Relaxed surfaces of Hf2ZrN4 (Pnma)

Miller indices refer to the conventional cell with roughly a = 9.7 Å, b = 3.3 Å, c = 10.8 Å. A slab's termination, or an adsorbate's site, needn't be the most stable one. Unless it was free, the lattice is the bulk crystal's, which may come from another functional.

A (201) slab (24 Hf, 48 N and 12 Zr atoms), relaxed in r2SCAN:
84
Lattice="3.2433 0 0 0 23.6048 0 0 0 30.6086" pbc="T T F"
N 2.432 5.94 8.087
Hf 0.811 4.865 8.751
N 2.432 15.344 9.338
Hf 2.432 7.485 9.52
N 0.811 9.049 9.6
N 0.811 18.514 9.682
Hf 2.432 10.764 9.839
N 0.811 12.067 9.824
N 0.811 21.576 9.846
N 2.432 3.493 9.939
Zr 0.811 14.367 10.051
Hf 2.432 17.308 10.221
N 0.811 6.117 10.286
Zr 2.432 20.323 10.253
Hf 0.811 2.562 11.077
Zr 0.811 22.828 11.447
N 2.432 1.037 11.737
N 0.811 16.221 11.705
Zr 2.432 5.419 11.766
N 2.432 7.64 11.781
N 2.432 13.523 11.751
N 2.432 10.577 11.901
N 2.432 18.864 11.978
N 2.432 21.653 11.99
Hf 0.811 8.869 12.089
Hf 0.811 12.236 12.243
N 0.811 4.109 12.33
Hf 2.432 15.263 12.935
Hf 0.811 18.224 13.026
N 2.432 5.625 13.892
Hf 2.432 0.939 14.02
Hf 2.432 21.275 13.994
N 0.811 14.533 14.111
N 0.811 22.877 14.142
N 0.811 8.75 14.159
N 0.811 11.647 14.224
N 0.811 2.191 14.359
N 2.432 17.064 14.395
N 0.811 19.84 14.445
Zr 0.811 4.411 14.475
Zr 2.432 10.434 14.855
Hf 2.432 7.412 14.958
Hf 0.811 16.193 15.651
Zr 0.811 13.17 15.754
Zr 2.432 19.194 16.134
N 2.432 3.765 16.164
N 0.811 6.541 16.214
N 2.432 21.414 16.249
N 2.432 11.958 16.384
N 2.432 14.854 16.45
N 2.432 0.728 16.467
N 2.432 9.072 16.497
Hf 0.811 2.33 16.614
Hf 0.811 22.666 16.588
N 0.811 17.98 16.717
Hf 2.432 5.381 17.583
Hf 0.811 8.342 17.674
N 2.432 19.496 18.279
Hf 2.432 11.369 18.366
Hf 2.432 14.736 18.52
N 0.811 1.951 18.618
N 0.811 4.741 18.63
N 0.811 13.028 18.708
N 0.811 15.965 18.828
Zr 0.811 18.186 18.842
N 2.432 7.384 18.904
N 0.811 10.082 18.858
N 0.811 22.568 18.872
Zr 2.432 0.776 19.162
Hf 2.432 21.043 19.531
N 2.432 17.488 20.322
Zr 0.811 3.282 20.355
Hf 0.811 6.297 20.388
Zr 2.432 9.238 20.557
N 0.811 20.112 20.67
N 2.432 2.029 20.762
N 2.432 11.538 20.785
Hf 0.811 12.841 20.77
N 2.432 5.091 20.927
N 2.432 14.556 21.008
Hf 0.811 16.119 21.088
N 0.811 8.26 21.271
Hf 2.432 18.74 21.858
N 0.811 17.665 22.522

A (100) slab (16 Hf, 32 N and 8 Zr atoms), relaxed in r2SCAN:
56
Lattice="3.2433 0 0 0 10.7269 0 0 0 35.1668" pbc="T T F"
N 2.432 2.463 7.726
Hf 0.811 3.473 8.256
N 0.811 5.556 8.496
N 0.811 10.603 9.116
Hf 2.432 1.072 9.345
Zr 2.432 6.429 9.342
N 0.811 2.65 10.161
N 2.432 8.166 10.366
Hf 0.811 9.381 10.761
N 2.432 5.519 11.182
Zr 0.811 4.25 11.537
N 2.432 0.214 11.6
Hf 0.811 1.423 12.387
N 2.432 2.98 12.635
Hf 2.432 7.005 12.768
N 0.811 8.441 12.797
N 0.811 5.504 13.66
N 0.811 0.349 14.11
Zr 2.432 9.713 14.077
Hf 2.432 4.025 14.484
N 2.432 7.726 14.958
N 0.811 2.989 15.286
Hf 0.811 6.708 15.761
N 2.432 10.41 16.144
Zr 0.811 1.008 16.197
N 2.432 5.185 16.504
Hf 0.811 3.807 17.355
N 2.432 2.331 17.546
N 0.811 7.695 17.62
Hf 2.432 9.17 17.812
N 0.811 10.549 18.663
N 0.811 5.046 19.023
Zr 2.432 6.371 18.969
Hf 2.432 1.344 19.406
N 2.432 8.352 19.881
N 0.811 2.363 20.209
Hf 0.811 9.389 20.683
Zr 0.811 4.35 21.09
N 2.432 5.712 21.056
N 2.432 0.141 21.507
Hf 0.811 1.641 22.398
N 2.432 3.078 22.37
N 0.811 8.343 22.532
Hf 2.432 6.786 22.779
N 0.811 5.577 23.567
Zr 2.432 9.613 23.63
N 0.811 0.155 23.985
Hf 2.432 4.018 24.406
N 0.811 2.802 24.801
N 2.432 8.014 25.006
Zr 0.811 1.066 25.825
Hf 0.811 6.435 25.822
N 2.432 5.239 26.051
N 2.432 0.192 26.671
Hf 2.432 8.837 26.911
N 0.811 7.827 27.441

A (101) slab (16 Hf, 32 N and 8 Zr atoms), relaxed in r2SCAN:
56
Lattice="3.2433 0 0 0 14.5597 0 0 0 30.1081" pbc="T T F"
N 2.432 11.602 7.628
Hf 0.811 10.516 8.396
Hf 2.432 13.5 8.394
N 2.432 8.904 8.795
N 2.432 1.038 8.879
N 2.432 6.001 9.19
Hf 0.811 7.388 9.238
N 0.811 13.326 9.536
Zr 2.432 4.15 10.059
Hf 0.811 0.998 10.172
N 0.811 10.773 10.445
N 0.811 3.074 10.703
N 0.811 7.835 11.232
Zr 2.432 9.782 11.284
Zr 0.811 12.726 11.611
N 2.432 14.478 11.588
N 2.432 4.862 11.999
Hf 2.432 6.926 12.393
N 2.432 11.639 12.431
Zr 0.811 3.885 12.916
N 2.432 8.917 13.345
Hf 2.432 0.515 13.547
N 0.811 1.841 13.484
N 0.811 6.452 13.916
N 0.811 13.476 14.12
Hf 2.432 11.947 14.458
Hf 0.811 8.741 14.645
N 2.432 3.838 14.741
N 0.811 10.721 15.367
Hf 2.432 5.819 15.463
Hf 0.811 2.612 15.65
N 2.432 1.083 15.989
N 2.432 8.107 16.192
N 2.432 12.718 16.624
Hf 0.811 14.045 16.561
N 0.811 5.642 16.764
Zr 2.432 10.675 17.192
N 0.811 2.921 17.677
Hf 0.811 7.633 17.715
N 0.811 9.698 18.109
N 0.811 0.082 18.521
Zr 2.432 1.834 18.497
Zr 0.811 4.777 18.825
N 2.432 6.725 18.876
N 2.432 11.486 19.406
N 2.432 3.786 19.663
Hf 2.432 13.562 19.936
Zr 0.811 10.41 20.049
N 2.432 1.234 20.573
Hf 2.432 7.172 20.87
N 0.811 8.558 20.918
N 0.811 13.521 21.229
N 0.811 5.655 21.313
Hf 0.811 1.059 21.715
Hf 2.432 4.044 21.712
N 0.811 2.958 22.481

A (301) slab (32 Hf, 64 N and 16 Zr atoms), relaxed in r2SCAN with the first 61 atoms held:
112
Lattice="3.2433 0 0 0 33.653 0 0 0 30.0242" pbc="T T F"
N 0.811 2.314 11.713
N 2.432 21.944 11.812
Hf 0.811 26.248 11.751
Zr 0.811 4.479 12.042
Hf 2.432 15.339 12.045
N 0.811 8.775 12.287
N 2.432 24.878 12.33
Hf 0.811 18.314 12.572
Zr 2.432 29.174 12.575
N 0.811 11.709 12.806
Hf 2.432 7.405 12.867
N 2.432 31.339 12.904
N 0.811 27.915 12.995
N 0.811 14.575 13.11
Zr 2.432 10.431 13.162
Hf 0.811 32.568 13.359
N 2.432 0.579 13.59
N 2.432 3.596 13.693
N 2.432 17.063 13.695
Hf 2.432 21.259 13.776
Hf 0.811 2.136 13.979
N 0.811 6.332 14.061
N 0.811 19.799 14.062
N 0.811 22.816 14.165
Hf 2.432 24.481 14.396
N 2.432 8.82 14.645
Zr 0.811 12.965 14.594
N 2.432 29.133 14.76
N 2.432 11.687 14.95
Hf 0.811 15.991 14.889
N 0.811 25.71 14.851
Hf 2.432 5.082 15.183
Zr 0.811 27.874 15.18
N 0.811 32.17 15.425
N 2.432 14.62 15.468
Hf 0.811 8.056 15.71
Zr 2.432 18.916 15.713
N 0.811 1.451 15.944
N 2.432 21.081 16.042
Hf 2.432 30.8 16.005
N 0.811 17.658 16.133
N 0.811 4.318 16.248
Zr 2.432 0.173 16.3
Hf 0.811 22.31 16.497
N 2.432 23.975 16.728
N 2.432 6.806 16.833
N 2.432 26.991 16.831
Hf 2.432 11.001 16.914
Hf 0.811 25.531 17.117
N 0.811 9.541 17.2
N 0.811 29.727 17.199
N 0.811 12.558 17.303
Hf 2.432 14.223 17.534
Zr 0.811 2.707 17.732
N 2.432 32.215 17.783
N 2.432 18.875 17.898
Hf 0.811 5.733 18.027
N 0.811 15.452 17.989
N 2.432 1.429 18.088
Zr 0.811 17.617 18.318
Hf 2.432 28.477 18.321
Hf 2.432 8.096 7.702
N 0.811 6.836 7.796
N 0.811 9.832 7.956
Hf 2.432 11.359 8.348
N 2.432 15.99 8.465
N 0.811 12.712 8.555
Zr 0.811 14.923 9.044
N 2.432 30.025 9.042
N 0.811 19.067 9.25
Zr 2.432 5.677 9.489
Hf 0.811 28.871 9.592
Hf 2.432 17.758 9.653
N 0.811 22.059 9.716
N 2.432 7.991 9.798
N 0.811 4.533 9.886
Zr 2.432 20.719 9.977
Hf 0.811 9.186 10.247
N 2.432 10.901 10.396
N 2.432 13.843 10.629
N 2.432 27.348 10.636
Hf 2.432 31.45 10.619
Hf 0.811 12.499 10.877
N 0.811 16.514 10.924
N 0.811 33.045 10.982
N 0.811 30.045 11.196
Zr 0.811 23.081 11.44
Hf 2.432 1.037 11.469
N 2.432 19.131 11.583
N 2.432 5.757 11.652
N 2.432 4.454 18.508
Zr 2.432 8.512 18.707
Hf 0.811 31.296 18.709
N 0.811 21.901 18.847
N 0.811 24.867 19.04
N 0.811 7.49 19.301
N 2.432 10.84 19.258
Hf 2.432 20.301 19.307
N 0.811 27.665 19.349
Hf 0.811 12.097 19.431
Zr 2.432 23.599 19.355
N 2.432 16.707 19.716
N 2.432 13.729 19.905
N 2.432 30.163 19.901
Hf 0.811 15.283 20.248
N 0.811 19.262 20.328
Zr 0.811 25.889 20.913
Hf 0.811 28.865 21.035
N 2.432 24.621 21.155
Hf 2.432 17.756 21.386
N 2.432 27.697 21.645
N 0.811 16.611 21.903
